Relaxed structures from a DFT study of these cases:
- bulk polar (Pca21) Hf0.5Zr0.5O2; ordered alloy, stress-free
- bulk rock-salt VN; stress-free
- a shorted capacitor of polar (Pca21) Hf0.5Zr0.5O2 (111) between V-ended VN(111) electrodes; 6 cation planes thick, ordered alloy, rock-salt VN strained to fit the film, abrupt single-domain model

They can include metastable forms, forms that only their symmetry keeps from distorting, and reference structures, such as a clean host or a free molecule. Many lattices were held, and may come from another functional. Learned potentials proposed many of the starting structures, and made any amorphous part.

A periodic stack of film and electrode (12 Hf, 28 N, 48 O, 35 V and 12 Zr atoms), relaxed in r2SCAN+rVV10 with its third lattice vector free:
135
Lattice="-3.4862 6.227 0 -7.2698 0 0 1.3723 -1.0262 30.2714" pbc="T T T"
Zr -3.987 0.083 0.011
Hf -8.992 3.271 0.149
O -3.428 2.053 0.555
O -7.106 3.06 0.934
O -9.147 5.316 0.86
O -0.753 0.497 1.691
O -4.655 3.811 1.983
O -3.441 0.06 2.167
O -1.939 3.277 2.301
O -5.561 1.23 2.72
Hf -3.611 2.099 2.783
Zr -7.371 2.152 2.881
Zr -8.755 5.325 2.998
Hf -5.245 5.417 3.076
O -7.017 4.163 3.516
O -1.827 1.278 3.831
O -3.304 5.193 3.9
O -4.186 2.583 4.662
O -8.169 5.899 4.968
O -6.907 2.172 5.077
O -5.436 5.388 5.219
O -1.777 3.356 5.695
Hf -7.096 4.2 5.732
Zr -3.588 4.276 5.839
Zr -1.487 1.225 5.924
Hf -5.243 1.308 6.035
O -7.029 0.061 6.464
O -3.297 1.071 6.848
O -5.31 3.395 6.779
O -7.665 4.7 7.617
O -0.896 1.797 7.91
O -3.124 4.291 8.02
O -5.431 1.282 8.165
O -5.261 5.47 8.645
Hf 0.171 0.093 8.664
Zr -3.578 0.173 8.79
Zr -4.967 3.345 8.889
Hf -8.73 3.426 8.98
O -3.24 2.185 9.425
O -8.801 5.518 9.715
O -6.786 3.182 9.793
O -0.398 0.589 10.549
O -4.348 3.946 10.862
O -3.126 0.186 10.976
O -1.655 3.415 11.124
O -5.247 1.393 11.551
Hf -3.321 2.228 11.659
Zr -7.097 2.251 11.711
Zr -8.472 5.491 11.797
Hf -4.94 5.55 11.942
O -6.725 4.295 12.325
O -1.564 1.387 12.661
O -2.976 5.464 12.778
O -3.931 2.782 13.544
O -4.351 -0.151 13.823
O -6.598 2.219 13.864
O -5.102 5.451 14.089
O -8.745 3.513 14.425
Hf -6.875 4.29 14.435
Zr -3.257 4.45 14.726
Zr -1.135 1.322 14.797
Hf -4.986 1.445 14.874
O -2.849 1.534 16.035
O -4.748 3.383 16.045
O -6.853 5.136 16.237
V -6.905 0.862 17.309
V -2.305 0.073 17.421
V -1.74 2.708 17.41
V -6.34 3.614 17.396
V -8.406 5.378 17.448
V -4.298 1.871 17.469
V -3.746 4.486 17.503
N -0.736 -0.219 18.641
N -5.381 0.65 18.645
N -7.403 2.417 18.554
N -2.744 1.534 18.689
N -4.834 3.317 18.705
N -2.177 4.206 18.672
N -6.84 5.097 18.692
V -2.26 0.028 20.046
V -7.024 1.028 19.969
V -4.346 1.77 20.038
V -1.575 2.657 20.007
V -6.429 3.632 20.007
V -8.327 5.367 20.032
V -3.808 4.534 20.061
N 0.82 -0.518 21.174
N -5.868 2.113 21.212
N -3.235 2.983 21.161
N -3.855 0.298 21.312
N -1.266 1.164 21.328
N -7.96 3.86 21.319
N -5.331 4.709 21.321
V -0.662 -0.411 22.519
V -5.477 0.655 22.532
V -2.928 1.574 22.543
V -7.38 2.277 22.482
V -2.378 4.202 22.473
V -4.702 3.152 22.551
V -6.9 5.02 22.588
N -2.326 -0.01 23.727
N -1.731 2.684 23.705
N -6.381 3.499 23.735
N -8.46 5.294 23.749
N -7.052 0.848 23.81
N -4.408 1.67 23.884
N -3.852 4.369 23.873
V 0.783 -0.666 24.922
V -1.414 1.179 25.014
V -5.999 2.039 25.034
V -3.274 2.813 25.019
V -7.943 3.781 25.042
V -3.847 0.117 25.079
V -5.516 4.729 25.054
N -0.898 -0.391 26.321
N -5.428 0.53 26.348
N -2.275 4.097 26.308
N -2.879 1.362 26.424
N -7.538 2.283 26.394
N -4.875 3.147 26.365
N -6.941 4.921 26.513
V 0.687 -0.564 27.408
V -1.308 1.002 27.602
V -5.977 2.038 27.627
V -3.279 2.907 27.583
V -3.947 0.243 27.747
V -8.127 3.729 27.665
V -5.313 4.577 27.683
O 0.245 0.69 29.044
O -6.556 3.483 28.992
O -2.053 3.208 29.391
O -4.361 0.224 29.78
O -4.278 4.398 29.955
Hf -2.25 5.173 30.074
Zr -3.874 2.187 30.249
